Relaxed structures: Fm-3m Xe(111) on P-3m1 CaMg2As2(0001)

7 cells of Xe(111) on 7 of CaMg2As2(0001), with [1-32] along [5-4-10]; the film is strained by +0.2% and +0.2% in the plane and +0.1% along its normal. The learned potential PET-MAD placed the film on the substrate, for up to three pairs of terminations. DFT then relaxed up to 6 Å on each side of the interface, with the rest of the substrate held and the rest of the film rigid, and the same atoms of each slab alone.

The interface (As42Ca21Mg42Xe42), relaxed in r2SCAN+rVV10:
147
Lattice="-2.1677 11.2638 0 -8.6709 -7.5092 0 0 0 53.76" pbc="T T F"
Mg -8.674 -2.499 6.604
Mg -4.338 -2.499 6.604
Mg -6.506 1.256 6.604
Mg -2.171 1.256 6.604
Mg -8.674 5.011 6.604
Mg -4.338 5.011 6.604
Mg -2.171 8.765 6.604
As -8.673 -5.003 7.224
As -6.505 -1.248 7.224
As -2.17 -1.248 7.224
As -8.673 2.506 7.224
As -4.337 2.506 7.224
As -6.505 6.261 7.224
As -2.17 6.261 7.224
Ca -8.667 -7.505 9.058
Ca -6.5 -3.75 9.058
Ca -8.667 0.004 9.058
Ca -4.332 0.004 9.058
Ca -6.5 3.759 9.058
Ca -2.164 3.759 9.058
Ca -4.332 7.513 9.058
As -8.671 -2.504 10.805
As -4.335 -2.504 10.805
As -6.503 1.251 10.805
As -2.167 1.251 10.805
As -8.671 5.006 10.805
As -4.335 5.006 10.805
As -2.167 8.76 10.805
Mg -8.671 -5.006 11.624
Mg -6.503 -1.251 11.624
Mg -2.168 -1.251 11.624
Mg -8.671 2.503 11.624
Mg -4.335 2.503 11.624
Mg -6.503 6.258 11.624
Mg -2.168 6.258 11.624
Mg -8.671 -2.503 13.526
Mg -4.335 -2.503 13.526
Mg -6.503 1.252 13.526
Mg -2.168 1.252 13.526
Mg -8.671 5.006 13.526
Mg -4.335 5.006 13.526
Mg -2.168 8.761 13.526
As -8.671 -5.006 14.344
As -6.503 -1.251 14.344
As -2.168 -1.251 14.344
As -8.671 2.503 14.344
As -4.335 2.503 14.344
As -6.503 6.258 14.344
As -2.168 6.258 14.344
Ca -6.503 -3.755 16.124
Ca -8.671 0 16.124
Ca -4.335 0 16.124
Ca 0 0 16.124
Ca -6.503 3.755 16.124
Ca -2.168 3.755 16.124
Ca -4.335 7.509 16.124
As -8.671 -2.503 17.904
As -4.335 -2.503 17.904
As -6.503 1.252 17.904
As -2.168 1.252 17.904
As -8.671 5.006 17.904
As -4.335 5.006 17.904
As -2.168 8.761 17.904
Mg -8.671 -5.006 18.723
Mg -6.503 -1.251 18.723
Mg -2.168 -1.251 18.723
Mg -8.671 2.503 18.723
Mg -4.335 2.503 18.723
Mg -6.503 6.258 18.723
Mg -2.168 6.258 18.723
Mg -8.671 -2.503 20.625
Mg -4.335 -2.503 20.625
Mg -6.503 1.252 20.625
Mg -2.168 1.252 20.625
Mg -8.671 5.006 20.625
Mg -4.335 5.006 20.625
Mg -2.168 8.761 20.625
As -8.67 -5.006 21.445
As -6.503 -1.252 21.442
As -2.168 -1.252 21.445
As -8.671 2.502 21.445
As -4.335 2.503 21.445
As -6.503 6.258 21.445
As -2.168 6.257 21.445
Ca -6.503 -3.751 23.215
Ca -8.668 -0.006 23.213
Ca -4.341 -0.003 23.214
Ca 0 0 23.209
Ca -6.503 3.754 23.212
Ca -2.167 3.755 23.213
Ca -4.338 7.507 23.213
As -2.166 1.256 25.049
As -8.666 5.001 25.048
As -2.174 8.757 25.047
As -8.669 -2.506 25.055
As -4.339 -2.5 25.056
As -6.506 1.246 25.053
As -4.338 5.005 25.059
Mg -8.667 -5.009 25.67
Mg -6.505 -1.253 25.692
Mg -2.169 -1.249 25.666
Mg -8.673 2.498 25.662
Mg -4.339 2.501 25.668
Mg -6.502 6.259 25.675
Mg -2.168 6.253 25.672
Xe -6.689 -1.266 29.139
Xe -6.079 3.043 29.191
Xe -2.084 4.616 29.205
Xe -5.457 7.274 29.217
Xe -7.372 -5.526 29.316
Xe -2.696 0.266 29.309
Xe -10.081 1.421 29.357
Xe -5.763 -3.581 32.767
Xe -9.18 -0.921 32.785
Xe -5.179 0.707 32.798
Xe -1.147 2.307 32.798
Xe -8.547 3.394 32.827
Xe -4.518 4.987 32.808
Xe -3.924 9.265 32.841
Xe -8.246 -3.237 36.345
Xe -4.22 -1.628 36.345
Xe -0.194 -0.019 36.345
Xe -7.626 1.054 36.345
Xe -3.601 2.663 36.345
Xe -7.007 5.345 36.345
Xe -2.981 6.954 36.345
Xe -7.317 -5.561 39.884
Xe -6.697 -1.27 39.884
Xe -2.672 0.339 39.884
Xe -10.104 1.412 39.884
Xe -6.078 3.021 39.884
Xe -2.052 4.63 39.884
Xe -5.459 7.312 39.884
Xe -5.775 -3.609 43.49
Xe -9.181 -0.927 43.49
Xe -5.155 0.682 43.49
Xe -1.13 2.291 43.49
Xe -8.562 3.364 43.49
Xe -4.536 4.973 43.49
Xe -3.917 9.264 43.49
Xe -8.242 -3.254 47.106
Xe -4.216 -1.645 47.106
Xe -0.19 -0.036 47.106
Xe -7.622 1.037 47.106
Xe -3.597 2.646 47.106
Xe -7.003 5.328 47.106
Xe -2.977 6.937 47.106

The strained slab of Fm-3m Xe(111) alone (Xe42), relaxed in r2SCAN+rVV10:
42
Lattice="-2.1677 11.2638 0 -8.6709 -7.5092 0 0 0 32" pbc="T T F"
Xe -6.714 -1.287 7.038
Xe -2.691 0.321 7.034
Xe -10.123 1.399 7.028
Xe -6.094 3.002 7.045
Xe -2.062 4.611 7.016
Xe -5.477 7.288 7.027
Xe -7.33 -5.58 7.051
Xe -5.765 -3.596 10.637
Xe -9.178 -0.914 10.627
Xe -5.151 0.694 10.637
Xe -1.126 2.303 10.632
Xe -8.558 3.377 10.642
Xe -4.523 4.985 10.627
Xe -3.912 9.274 10.63
Xe -8.234 -3.241 14.223
Xe -4.208 -1.632 14.223
Xe -0.183 -0.023 14.223
Xe -7.615 1.05 14.223
Xe -3.589 2.659 14.223
Xe -6.996 5.341 14.223
Xe -2.97 6.95 14.223
Xe -7.305 -5.565 17.761
Xe -6.686 -1.274 17.761
Xe -2.66 0.335 17.761
Xe -10.092 1.408 17.761
Xe -6.066 3.017 17.761
Xe -2.041 4.626 17.761
Xe -5.447 7.308 17.761
Xe -5.763 -3.613 21.368
Xe -9.17 -0.931 21.368
Xe -5.144 0.678 21.368
Xe -1.118 2.287 21.368
Xe -8.55 3.36 21.368
Xe -4.525 4.969 21.368
Xe -3.905 9.26 21.368
Xe -8.23 -3.258 24.984
Xe -4.204 -1.649 24.984
Xe -0.179 -0.04 24.984
Xe -7.611 1.033 24.984
Xe -3.585 2.642 24.984
Xe -6.992 5.324 24.984
Xe -2.966 6.933 24.984
